Relaxed crystal structures

ZnTiNb2O8 (Cm), relaxed in r2SCAN:
{"group": "Cm", "cell": {"a": 6.65, "b": 6.646, "c": 6.098, "beta": 90.26}, "sites": [["Zn", "2a", 0, 0, 0], ["Ti", "2a", 0.4824, 0, 0.749], ["Nb", "2a", 0.4871, 0, 0.2332], ["Nb", "2a", 0.979, 0, 0.5097], ["O", "2a", 0.2044, 0, 0.2611], ["O", "2a", 0.2068, 0, 0.7331], ["O", "2a", 0.7958, 0, 0.7372], ["O", "2a", 0.8002, 0, 0.2626], ["O", "4b", 0.0021, 0.3035, 0.4998], ["O", "4b", 0.4997, 0.189, 0.9945]]}
